Relaxed structures from a DFT study of interstitial H in amorphous In-Ga-Zn oxide (In:Ga:Zn = 1:3:2)

They can include metastable forms and reference structures, such as a clean host or a free molecule. Learned potentials proposed many of the starting structures, and made any amorphous part.

A periodic cell (Ga36HIn12O96Zn24, charge +1), relaxed in HSE06:
169
Lattice="12.9185 0 0 0 12.9185 0 0 0 12.9185" pbc="T T T"
O 2.543 2.313 0.054
O 10.745 11.837 0.227
Ga 10.261 4.874 0.313
O 2.137 5.194 0.388
Zn 4.863 8.786 0.508
O 6.608 3.147 0.639
Zn 6.486 1.289 0.681
O 4.728 10.909 0.696
O 7.176 12.32 0.68
Zn 7.269 6.537 0.773
Ga 11.038 1.769 0.917
O 1.413 7.885 1.002
O 0.62 10.84 1.128
O 11.287 3.594 1.225
O 11.539 8.14 1.207
In 2.685 11.354 1.207
O 9.103 5.796 1.336
O 12.55 0.807 1.427
O 8.737 9.838 1.408
Ga 12.132 11.942 1.426
In 9.054 12.059 1.435
O 5.481 5.613 1.488
Zn 1.451 1.608 1.628
Ga 5.802 11.95 1.92
O 9.708 1.121 1.989
Ga 5.63 3.917 2.044
Ga 12.913 7.322 2.087
O 2.512 0.15 2.339
Zn 10.39 9.224 2.319
In 2.263 4.75 2.423
O 4.56 8.364 2.377
O 5.961 0.789 2.58
O 7.218 7.343 2.618
O 0.966 3.17 2.666
Zn 7.266 9.205 2.727
O 3.963 3.382 2.756
Ga 12.236 3.966 2.803
O 0.063 5.657 2.761
Ga 5.326 6.796 2.892
Zn 2.666 8.177 2.925
O 2.544 10.198 2.947
O 11.475 10.866 2.906
Zn 8.934 6.485 3.161
O 6.055 10.68 3.186
O 6.713 3.617 3.52
O 3.129 6.284 3.452
O 0.538 8.342 3.533
Zn 0.594 10.3 3.463
O 8.737 11.645 3.464
O 9.928 8.097 3.802
Zn 9.97 1.766 3.874
Ga 6.678 1.796 3.962
Zn 4.225 10.229 4.032
O 11.03 3.51 4.118
Ga 2.414 12.699 4.142
Ga 10.354 11.569 4.257
Ga 3.716 2.632 4.439
O 11.09 0.244 4.643
O 5.792 6.202 4.569
Zn 7.279 11.168 4.65
O 0.809 11.883 4.675
O 8.261 1.554 4.78
O 8.81 5.33 4.772
O 3.95 11.993 4.767
O 2.335 1.466 4.872
Ga 7.015 4.851 4.969
O 7.438 9.18 5.035
Zn 0.041 7.343 5.073
O 5.28 1.861 5.216
O 4.062 8.758 5.214
Ga 9.227 8.799 5.317
Ga 10.465 4.737 5.442
Zn 3.245 5.732 5.369
O 3.063 3.848 5.646
O 10.006 10.483 5.717
Ga 12.582 12.915 5.662
O 11.729 6.049 5.903
In 5.837 7.974 5.862
Zn 4.735 0.014 6.191
O 1.545 6.672 6.181
O 6.724 12.151 6.152
O 12.576 8.918 6.345
Zn 7.993 0.789 6.526
O 6.32 4.176 6.507
O 12.761 1.492 6.615
In 1.834 2.421 6.743
O 4.221 6.652 6.82
In 2.811 8.188 6.84
O 9.558 7.87 6.852
Ga 5.45 2.663 7.118
O 10.371 3.869 7.067
O 6.987 6.766 7.063
O 2.298 10.236 7.064
O 9.738 0.358 7.215
Zn 0.363 5.501 7.226
O 3.866 1.525 7.327
Ga 0.523 10.18 7.337
O 12.376 11.735 7.354
In 11.471 7.78 7.623
In 10.137 11.331 7.638
In 10.848 1.993 7.707
Ga 6.439 11.193 7.712
O 5.674 9.456 7.774
O 6.818 1.618 7.876
O 0.783 3.807 7.87
In 5.512 5.623 8.004
Ga 8.354 7.254 8.085
O 4.851 12.111 8.115
O 8.134 11.091 8.415
O 4.84 3.768 8.581
Zn 10.593 4.986 8.67
In 3.764 10.408 8.724
Zn 0.185 0.095 8.771
O 1.625 1.429 8.771
O 12.206 6.289 8.761
O 10.531 9.401 8.824
Ga 3.359 0.659 8.889
O 2.973 8.467 8.977
O 0.209 9.412 9.075
O 9.087 6.008 9.185
H 9.628 9.182 9.153
O 11.991 1.559 9.41
O 9.296 2.23 9.434
Ga 0.392 2.932 9.459
O 7.909 8.404 9.492
Ga 6.075 8.686 9.524
O 2.587 11.959 9.503
Ga 7.566 1.666 9.553
O 5.599 6.902 9.699
O 11.554 3.989 10.04
O 10.336 11.63 10.017
Ga 1.547 8.488 10.102
Ga 11.745 10.203 10.16
Ga 8.497 11.57 10.164
Ga 4.879 3.182 10.283
O 5.276 10.182 10.348
O 3.93 1.59 10.391
O 7.37 0.062 10.464
O 12.802 11.813 10.524
O 6.68 2.894 10.676
Zn 12.741 5.533 10.72
Ga 10.365 2.813 10.792
O 1.13 3.926 10.816
Zn 8.227 6.757 10.761
Ga 1.642 11.506 11.002
O 1.182 6.987 11.082
O 4.147 4.389 11.416
Zn 11.243 12.746 11.398
Zn 5.081 6.219 11.479
O 1.822 9.755 11.459
O 11.884 9.103 11.604
O 7.857 10.618 11.563
In 5.978 11.635 11.752
O 7.017 5.658 11.865
O 10.885 1.568 12.025
O 9.271 3.816 12.02
Ga 2.458 3.897 12.043
O 9.256 7.902 11.99
Ga 3.46 1.009 12.115
Ga 7.417 3.892 12.067
O 11.439 5.941 12.244
O 3.918 7.5 12.305
O 2.354 12.479 12.344
Ga 10.992 7.699 12.4
O 5.106 0.443 12.54
Ga 2.261 6.898 12.603
Ga 8.175 9.21 12.663
O 6.637 8.296 12.865
Zn 0.452 9.328 12.874

A periodic cell (Ga36HIn12O96Zn24, charge +1), relaxed in r2SCAN:
169
Lattice="12.9185 0 0 0 12.9185 0 0 0 12.9185" pbc="T T T"
O 2.423 2.272 0.039
Ga 10.396 4.812 0.245
O 10.72 11.796 0.243
O 2.153 5.207 0.354
Zn 4.784 8.87 0.49
Zn 6.527 1.319 0.649
O 6.68 3.167 0.611
Zn 7.677 6.504 0.635
O 4.728 10.92 0.64
O 7.141 12.362 0.646
Ga 11.072 1.748 0.889
O 1.302 7.921 0.885
O 11.436 3.561 1.146
O 0.593 10.804 1.175
In 2.663 11.33 1.157
O 11.472 8.131 1.276
O 5.377 5.526 1.375
O 9.263 5.625 1.39
O 8.562 9.837 1.423
In 9.017 12.084 1.414
O 12.55 0.769 1.464
Ga 12.097 11.91 1.46
Zn 1.436 1.587 1.659
O 9.688 1.172 1.94
Ga 5.747 12.019 1.888
Ga 5.622 3.839 2.007
Ga 0.019 7.374 2.093
O 2.565 0.146 2.301
O 7.281 7.29 2.326
O 4.769 8.393 2.348
Zn 10.264 9.234 2.309
In 2.266 4.772 2.4
O 5.966 0.863 2.558
O 0.995 3.165 2.688
O 3.952 3.35 2.703
O 0.121 5.671 2.723
Ga 12.268 3.98 2.784
Ga 5.375 6.736 2.788
Zn 7.019 9.143 2.752
O 2.611 10.201 2.924
O 11.4 10.833 2.897
Zn 8.97 6.465 3.14
Zn 2.865 8.228 3.219
O 5.967 10.774 3.188
O 3.271 6.276 3.385
Zn 0.629 10.289 3.416
O 8.695 11.759 3.442
O 6.7 3.657 3.494
O 0.618 8.347 3.545
Zn 9.987 1.784 3.829
O 9.908 8.068 3.792
Ga 6.708 1.823 3.962
O 11.024 3.537 4.064
Zn 4.214 10.345 4.142
Ga 2.397 12.723 4.109
Ga 10.315 11.601 4.237
Ga 3.724 2.63 4.404
O 5.931 6.324 4.488
O 11.091 0.268 4.601
Zn 7.26 11.214 4.603
O 0.787 11.898 4.579
O 2.318 1.494 4.826
O 8.298 1.655 4.784
O 8.8 5.349 4.755
O 3.91 12.063 4.843
Ga 7.014 4.883 4.944
O 7.366 9.174 4.854
O 3.89 8.672 5.011
Zn 12.893 7.375 5.055
O 5.296 1.899 5.202
Zn 3.213 5.726 5.32
Ga 9.151 8.806 5.268
Ga 10.45 4.743 5.407
O 3.1 3.858 5.618
O 9.926 10.487 5.646
Ga 12.582 12.908 5.638
O 11.672 6.082 5.87
In 5.756 8.066 5.86
O 1.523 6.616 6.077
O 6.732 12.241 6.088
Zn 4.763 0.089 6.215
O 12.614 8.892 6.349
Zn 8.025 0.806 6.5
O 12.747 1.536 6.535
O 6.262 4.26 6.479
In 1.829 2.427 6.711
O 4.191 6.684 6.743
In 2.714 8.178 6.786
O 9.419 7.97 6.859
O 10.347 3.866 7.028
O 2.304 10.228 6.988
Ga 5.438 2.719 7.106
O 9.744 0.298 7.184
Zn 0.309 5.521 7.168
O 6.896 6.913 7.193
O 3.86 1.591 7.32
Ga 0.527 10.188 7.341
O 12.432 11.777 7.298
O 5.507 9.637 7.367
In 10.847 1.965 7.628
In 11.361 7.854 7.639
Ga 6.425 11.213 7.615
In 10.129 11.242 7.622
O 6.833 1.681 7.821
O 0.795 3.84 7.826
In 5.447 5.675 7.979
Ga 8.25 7.518 8.201
O 4.883 12.208 8.151
O 8.081 11.029 8.362
O 4.849 3.814 8.618
Zn 10.582 5.013 8.596
In 3.845 10.369 8.598
O 1.618 1.413 8.749
O 12.201 6.317 8.696
O 10.676 9.527 8.685
Zn 0.17 0.078 8.789
Ga 3.379 0.622 8.857
O 3.061 8.415 8.926
O 9.181 6.189 9.122
O 0.354 9.465 9.101
O 11.976 1.591 9.38
O 9.303 2.221 9.378
Ga 0.404 2.944 9.402
O 2.592 11.904 9.419
Ga 7.573 1.661 9.502
O 7.7 8.314 9.783
O 5.435 6.763 9.944
O 11.558 4.025 9.974
O 10.295 11.677 10.023
Ga 1.641 8.492 10.058
Ga 11.723 10.175 10.063
Ga 8.475 11.543 10.088
Ga 4.888 3.16 10.303
O 7.326 0.055 10.398
O 3.924 1.573 10.375
H 6.106 6.248 10.436
O 5.183 10.198 10.379
Ga 6.016 8.558 10.493
O 12.791 11.792 10.502
Zn 12.733 5.589 10.594
Ga 10.464 2.733 10.695
O 6.711 2.9 10.651
O 1.137 3.958 10.753
Zn 8.496 6.727 10.791
Ga 1.653 11.458 10.918
O 1.207 6.973 10.987
Zn 11.215 12.672 11.417
O 1.869 9.728 11.477
O 4.172 4.234 11.584
O 11.791 9.13 11.594
O 7.851 10.679 11.557
In 5.949 11.728 11.704
O 9.356 3.805 11.942
O 7.074 5.653 11.87
O 10.936 1.532 11.995
Ga 2.384 3.858 12.043
Ga 7.516 3.854 12.024
Ga 3.404 1.009 12.1
O 11.441 5.983 12.154
O 9.148 7.78 12.301
O 2.339 12.442 12.285
Zn 4.952 5.858 12.371
O 3.903 7.463 12.381
O 6.443 8.449 12.374
Ga 10.986 7.724 12.459
O 5.061 0.504 12.589
Ga 2.182 6.923 12.557
Ga 8.098 9.267 12.647
Zn 0.405 9.378 12.801

A periodic cell (Ga36HIn12O96Zn24, charge +1), relaxed in HSE06:
169
Lattice="12.9185 0 0 0 12.9185 0 0 0 12.9185" pbc="T T T"
O 2.434 2.261 0.022
Ga 10.394 4.81 0.249
O 10.72 11.814 0.257
O 2.165 5.199 0.352
Zn 4.782 8.864 0.49
O 6.659 3.162 0.619
Zn 7.703 6.513 0.629
O 7.145 12.353 0.65
Zn 6.487 1.311 0.656
O 4.719 10.931 0.656
Ga 11.073 1.744 0.882
O 1.282 7.904 0.863
O 11.424 3.556 1.149
O 0.599 10.814 1.159
In 2.662 11.346 1.17
O 11.468 8.118 1.274
O 5.375 5.526 1.398
O 9.272 5.631 1.394
O 8.581 9.84 1.404
In 9.018 12.093 1.413
O 12.549 0.77 1.453
Ga 12.105 11.913 1.459
Zn 1.437 1.591 1.647
O 9.698 1.163 1.935
Ga 5.765 11.991 1.89
Ga 5.615 3.842 2.022
Ga 0.02 7.368 2.087
O 2.55 0.147 2.311
O 7.282 7.307 2.313
O 4.727 8.37 2.338
Zn 10.285 9.241 2.308
In 2.262 4.773 2.395
O 5.966 0.837 2.562
O 0.997 3.173 2.676
O 3.95 3.351 2.717
O 0.111 5.664 2.699
Ga 12.269 3.976 2.779
Ga 5.412 6.758 2.783
Zn 7.111 9.161 2.773
O 2.607 10.199 2.917
O 11.417 10.838 2.898
Zn 8.971 6.464 3.147
Zn 2.87 8.213 3.231
O 5.985 10.752 3.189
O 3.229 6.254 3.412
Zn 0.64 10.285 3.418
O 8.713 11.722 3.429
O 6.695 3.651 3.5
O 0.608 8.338 3.54
Zn 9.986 1.775 3.827
O 9.874 8.09 3.791
Ga 6.695 1.818 3.959
O 11.029 3.531 4.058
Zn 4.212 10.343 4.126
Ga 2.397 12.728 4.117
Ga 10.326 11.591 4.235
Ga 3.716 2.638 4.418
O 5.954 6.339 4.48
O 11.09 0.255 4.612
Zn 7.269 11.219 4.606
O 0.79 11.904 4.583
O 2.324 1.492 4.842
O 8.287 1.627 4.766
O 8.804 5.332 4.752
O 3.905 12.058 4.841
Ga 7.014 4.884 4.943
O 7.376 9.178 4.876
O 3.901 8.675 5.024
Zn 12.903 7.383 5.073
O 5.292 1.905 5.199
Zn 3.179 5.725 5.339
Ga 9.158 8.812 5.289
Ga 10.457 4.73 5.404
O 3.077 3.853 5.628
Ga 12.584 12.906 5.642
O 9.929 10.494 5.654
O 11.681 6.062 5.852
In 5.757 8.069 5.861
O 1.52 6.644 6.121
O 6.736 12.241 6.092
Zn 4.764 0.093 6.206
O 12.588 8.9 6.352
Zn 8.03 0.813 6.502
O 12.748 1.533 6.536
O 6.255 4.265 6.472
In 1.825 2.426 6.716
O 4.196 6.682 6.743
In 2.74 8.182 6.8
O 9.428 7.965 6.873
O 10.353 3.852 7.023
O 2.295 10.212 7.003
Ga 5.446 2.723 7.114
O 9.752 0.308 7.198
Zn 0.288 5.519 7.173
O 6.888 6.922 7.19
O 3.873 1.601 7.323
Ga 0.521 10.181 7.343
O 12.441 11.776 7.295
O 5.506 9.643 7.368
In 10.858 1.966 7.634
Ga 6.424 11.215 7.614
In 10.127 11.256 7.62
In 11.363 7.875 7.654
O 6.845 1.696 7.826
O 0.798 3.839 7.827
In 5.45 5.681 7.971
O 4.879 12.207 8.141
Ga 8.245 7.503 8.2
O 8.084 11.047 8.358
O 4.877 3.828 8.623
Zn 10.557 5.007 8.597
In 3.849 10.378 8.598
O 1.627 1.412 8.731
O 12.164 6.321 8.689
O 10.689 9.555 8.675
Zn 0.177 0.081 8.783
Ga 3.385 0.626 8.849
O 3.066 8.434 8.928
O 9.139 6.162 9.123
O 0.347 9.449 9.098
O 11.987 1.596 9.369
O 9.303 2.227 9.389
Ga 0.405 2.946 9.397
O 2.606 11.908 9.425
Ga 7.576 1.668 9.509
O 7.702 8.318 9.772
O 5.451 6.776 9.924
O 11.547 4.023 9.973
O 10.296 11.674 10.034
Ga 1.644 8.491 10.052
Ga 11.727 10.179 10.066
Ga 8.479 11.549 10.083
Ga 4.889 3.166 10.3
O 7.334 0.057 10.392
O 3.916 1.585 10.364
H 6.079 6.249 10.448
O 5.196 10.208 10.374
Ga 6.023 8.566 10.484
O 12.8 11.791 10.497
Zn 12.723 5.587 10.593
Ga 10.452 2.747 10.705
O 6.706 2.897 10.662
O 1.127 3.947 10.758
Zn 8.47 6.729 10.789
Ga 1.659 11.458 10.916
O 1.215 6.967 10.973
Zn 11.216 12.674 11.419
O 1.86 9.727 11.461
O 7.852 10.684 11.547
O 4.162 4.236 11.572
O 11.782 9.129 11.594
In 5.963 11.726 11.696
O 7.062 5.649 11.88
O 10.937 1.54 11.99
O 9.342 3.805 11.958
Ga 2.382 3.85 12.038
Ga 7.503 3.851 12.038
Ga 3.409 0.998 12.081
O 11.423 5.985 12.152
O 9.142 7.784 12.294
O 2.351 12.432 12.283
Zn 4.941 5.844 12.399
O 3.897 7.451 12.381
O 6.442 8.468 12.364
O 5.07 0.494 12.544
Ga 2.179 6.913 12.548
Ga 10.979 7.725 12.46
Ga 8.099 9.275 12.635
Zn 0.41 9.378 12.794

A periodic cell (Ga36HIn12O96Zn24, charge +1), relaxed in r2SCAN:
169
Lattice="12.9185 0 0 0 12.9185 0 0 0 12.9185" pbc="T T T"
O 2.41 2.265 0.024
O 10.595 11.785 0.226
Ga 10.376 4.828 0.326
O 2.149 5.194 0.381
Zn 4.826 8.838 0.524
O 7.106 12.19 0.587
Zn 6.522 1.24 0.653
O 6.673 3.095 0.662
O 4.657 10.911 0.697
Ga 11.049 1.713 0.878
Zn 7.505 6.209 0.856
O 1.337 7.908 0.897
O 0.56 10.771 1.114
O 11.414 3.531 1.169
In 2.609 11.319 1.173
O 11.475 8.089 1.257
O 12.523 0.712 1.399
O 5.532 5.548 1.423
Ga 12.04 11.854 1.353
O 9.23 5.543 1.51
O 8.598 9.813 1.515
In 8.971 12.098 1.491
Zn 1.396 1.564 1.639
O 9.654 1.18 1.944
Ga 5.739 11.942 1.919
Ga 5.627 3.852 2.027
Ga 0.031 7.347 2.08
O 2.544 0.146 2.295
Zn 10.315 9.196 2.344
In 2.265 4.743 2.425
O 7.305 7.317 2.401
O 4.731 8.37 2.36
O 6.078 0.77 2.561
O 0.985 3.131 2.69
O 3.962 3.328 2.702
O 0.125 5.644 2.72
Ga 12.262 3.955 2.797
Ga 5.354 6.728 2.839
Zn 7.101 9.145 2.826
O 11.418 10.823 2.887
O 2.576 10.198 2.951
Zn 8.992 6.485 3.211
Zn 2.844 8.211 3.216
O 5.986 10.723 3.235
O 3.286 6.25 3.399
Zn 0.593 10.272 3.419
O 6.709 3.643 3.518
O 0.606 8.319 3.546
O 8.696 11.777 3.508
Zn 9.991 1.781 3.843
O 9.975 8.056 3.851
Ga 6.74 1.811 3.959
O 11.039 3.505 4.095
Ga 2.411 12.708 4.105
Zn 4.199 10.311 4.165
Ga 10.345 11.594 4.241
Ga 3.749 2.617 4.411
O 5.934 6.309 4.536
O 11.125 0.27 4.57
O 0.804 11.886 4.575
Zn 7.267 11.194 4.663
O 8.316 1.665 4.811
O 8.814 5.333 4.802
O 3.942 12.058 4.819
O 2.352 1.471 4.851
O 7.429 9.169 4.922
Ga 7.026 4.864 4.978
O 3.919 8.63 5.023
Zn 12.886 7.336 5.062
O 5.33 1.897 5.192
Zn 3.284 5.726 5.349
Ga 9.219 8.799 5.327
Ga 10.456 4.705 5.443
O 3.083 3.86 5.583
Ga 12.602 12.907 5.612
O 9.98 10.494 5.669
O 11.705 6.015 5.878
In 5.793 8.049 5.897
O 1.54 6.59 6.089
O 6.752 12.252 6.129
Zn 4.796 0.123 6.176
O 12.59 8.855 6.343
Zn 8.041 0.827 6.528
O 6.316 4.276 6.543
O 12.802 1.471 6.609
In 1.871 2.454 6.718
O 4.239 6.659 6.798
In 2.743 8.133 6.791
O 9.497 7.95 6.909
O 2.303 10.195 6.929
O 9.784 0.326 7.144
O 10.344 3.838 7.08
Ga 5.499 2.751 7.165
Zn 0.302 5.497 7.17
O 3.923 1.644 7.318
O 6.95 6.962 7.255
Ga 0.537 10.141 7.308
O 12.469 11.737 7.26
O 5.511 9.665 7.367
In 10.172 11.278 7.631
In 10.874 1.956 7.707
In 11.419 7.886 7.749
Ga 6.428 11.234 7.662
O 0.768 3.815 7.841
O 6.851 1.64 7.905
In 5.514 5.761 8.137
O 4.858 12.24 8.122
Ga 8.312 7.566 8.262
O 8.095 11.055 8.395
In 3.811 10.393 8.522
Zn 0.366 0.073 8.581
Zn 10.559 5.042 8.615
O 1.716 1.468 8.745
O 4.912 3.847 8.663
O 12.21 6.285 8.738
O 10.655 9.552 8.741
Ga 3.454 0.625 8.833
O 3.061 8.444 8.915
O 0.333 9.385 9.068
O 9.174 6.207 9.206
O 2.538 11.921 9.342
O 12.09 1.455 9.387
Ga 0.425 2.916 9.426
O 9.309 2.096 9.482
Ga 7.565 1.548 9.596
O 7.775 8.439 9.814
O 11.533 3.95 9.942
O 10.372 11.834 9.852
O 5.481 6.871 9.972
Ga 1.648 8.457 10.053
Ga 11.75 10.195 10.077
Ga 8.579 11.526 10.098
O 5.257 10.308 10.238
Ga 4.9 3.128 10.312
O 3.975 1.525 10.384
Ga 6.017 8.603 10.36
O 12.832 11.752 10.473
O 7.335 12.824 10.531
Zn 12.739 5.561 10.627
O 6.709 2.804 10.723
Ga 10.33 2.867 10.79
O 1.113 3.944 10.785
Zn 8.299 6.699 10.826
Zn 11.432 0.151 10.902
Ga 1.68 11.443 10.891
O 1.251 6.945 11.014
O 1.879 9.712 11.445
O 4.165 4.25 11.538
O 11.778 9.099 11.585
Zn 5.037 6.025 11.704
O 8.843 10.59 11.696
In 5.815 11.637 11.765
O 10.912 1.594 11.979
O 9.292 3.864 12.008
O 7.052 5.63 11.955
Ga 3.401 1.004 12.107
Ga 7.444 3.832 12.08
Ga 2.398 3.871 12.055
O 11.44 5.941 12.185
H 9.651 11.002 12.161
O 6.429 9.016 12.255
O 2.368 12.413 12.26
O 3.957 7.473 12.381
O 9.105 7.665 12.359
Ga 10.945 7.689 12.437
O 5.043 0.476 12.615
Ga 2.251 6.906 12.589
Ga 8.18 9.196 12.746
Zn 0.417 9.316 12.765

A periodic cell (Ga36HIn12O96Zn24, charge +1), relaxed in HSE06:
169
Lattice="12.9185 0 0 0 12.9185 0 0 0 12.9185" pbc="T T T"
O 2.412 2.261 0.008
O 10.586 11.772 0.246
Ga 10.366 4.831 0.328
O 2.155 5.187 0.378
Zn 4.821 8.828 0.518
O 7.106 12.189 0.588
Zn 6.487 1.244 0.672
O 6.655 3.099 0.669
O 4.657 10.925 0.7
Ga 11.043 1.712 0.869
Zn 7.484 6.197 0.868
O 1.321 7.893 0.881
O 0.567 10.79 1.101
O 11.395 3.529 1.171
In 2.612 11.337 1.183
O 11.479 8.085 1.256
O 12.514 0.713 1.387
Ga 12.04 11.856 1.352
O 5.539 5.55 1.454
O 9.223 5.558 1.503
O 8.61 9.808 1.498
In 8.967 12.1 1.488
Zn 1.389 1.567 1.629
O 9.657 1.168 1.934
Ga 5.757 11.917 1.921
Ga 5.621 3.858 2.043
Ga 0.031 7.341 2.078
O 2.53 0.149 2.304
O 4.684 8.351 2.348
Zn 10.329 9.2 2.341
In 2.261 4.744 2.419
O 7.291 7.331 2.401
O 6.077 0.747 2.568
O 0.985 3.14 2.677
O 3.96 3.333 2.716
O 0.118 5.638 2.697
Ga 12.261 3.953 2.789
Ga 5.369 6.749 2.847
Zn 7.18 9.159 2.851
O 2.574 10.201 2.941
O 11.435 10.822 2.891
Zn 8.981 6.487 3.214
Zn 2.84 8.199 3.227
O 6 10.705 3.235
O 3.259 6.23 3.42
Zn 0.604 10.272 3.416
O 6.704 3.637 3.526
O 0.607 8.31 3.542
O 8.713 11.737 3.493
Zn 9.988 1.769 3.836
O 9.937 8.078 3.85
Ga 6.728 1.807 3.959
O 11.04 3.494 4.082
Zn 4.197 10.308 4.15
Ga 2.412 12.714 4.112
Ga 10.354 11.578 4.241
Ga 3.744 2.625 4.423
O 5.95 6.322 4.537
O 11.12 0.253 4.581
O 0.809 11.892 4.579
Zn 7.274 11.199 4.665
O 8.306 1.633 4.793
O 8.816 5.318 4.796
O 3.935 12.052 4.82
O 2.357 1.471 4.864
O 7.436 9.175 4.949
Ga 7.025 4.868 4.979
O 3.931 8.635 5.038
Zn 12.903 7.342 5.08
O 5.324 1.898 5.188
Ga 10.463 4.69 5.43
Zn 3.256 5.724 5.368
Ga 9.225 8.803 5.351
O 3.069 3.854 5.597
Ga 12.602 12.903 5.613
O 9.982 10.499 5.681
O 11.723 5.984 5.843
In 5.795 8.053 5.901
O 1.544 6.619 6.132
O 6.755 12.249 6.135
Zn 4.798 0.123 6.171
O 12.576 8.86 6.351
Zn 8.046 0.829 6.53
O 6.31 4.276 6.535
O 12.801 1.465 6.608
In 1.87 2.451 6.721
O 4.245 6.661 6.802
In 2.771 8.14 6.811
O 9.509 7.944 6.926
O 2.303 10.182 6.954
O 10.353 3.825 7.068
O 9.79 0.334 7.162
Ga 5.507 2.755 7.173
Zn 0.284 5.495 7.169
O 6.944 6.965 7.249
O 3.936 1.65 7.322
Ga 0.537 10.136 7.311
O 12.479 11.734 7.255
O 5.514 9.666 7.382
In 10.171 11.291 7.635
In 10.884 1.959 7.701
Ga 6.431 11.234 7.663
O 0.772 3.812 7.837
In 11.424 7.912 7.768
O 6.861 1.652 7.909
In 5.517 5.766 8.129
O 4.86 12.236 8.119
Ga 8.309 7.541 8.26
O 8.098 11.071 8.398
In 3.824 10.398 8.534
Zn 0.364 0.078 8.572
Zn 10.539 5.033 8.609
O 1.722 1.462 8.726
O 4.938 3.858 8.666
O 12.175 6.29 8.725
O 10.672 9.579 8.736
Ga 3.46 0.626 8.827
O 3.069 8.461 8.926
O 0.332 9.373 9.066
O 9.13 6.166 9.202
O 12.096 1.467 9.372
Ga 0.428 2.921 9.418
O 2.569 11.921 9.361
O 9.309 2.104 9.49
Ga 7.569 1.562 9.6
O 7.783 8.43 9.802
O 11.525 3.951 9.941
O 10.374 11.834 9.859
O 5.49 6.883 9.953
Ga 1.652 8.458 10.053
Ga 11.762 10.202 10.08
Ga 8.583 11.54 10.097
Ga 4.898 3.132 10.307
O 5.288 10.319 10.257
O 3.964 1.537 10.375
Ga 6.036 8.607 10.362
O 12.844 11.76 10.454
O 7.341 12.834 10.527
Zn 12.727 5.559 10.624
O 6.702 2.804 10.729
Ga 10.323 2.878 10.795
O 1.107 3.937 10.783
Zn 8.294 6.695 10.831
Zn 11.437 0.17 10.875
Ga 1.686 11.447 10.891
O 1.253 6.943 11.003
O 1.869 9.717 11.434
O 4.149 4.255 11.515
O 11.783 9.102 11.583
Zn 5.027 6.032 11.668
O 8.823 10.603 11.696
In 5.823 11.661 11.763
O 10.914 1.6 11.972
Ga 2.394 3.869 12.048
O 9.281 3.859 12.019
O 7.043 5.623 11.959
Ga 3.398 1.002 12.091
Ga 7.433 3.829 12.088
O 11.428 5.942 12.187
H 9.627 11.004 12.161
O 9.12 7.679 12.338
O 6.437 8.966 12.261
O 2.377 12.41 12.261
O 3.943 7.463 12.371
Ga 10.952 7.692 12.437
O 5.045 0.484 12.583
Ga 2.243 6.896 12.583
Ga 8.182 9.191 12.737
Zn 0.425 9.322 12.767
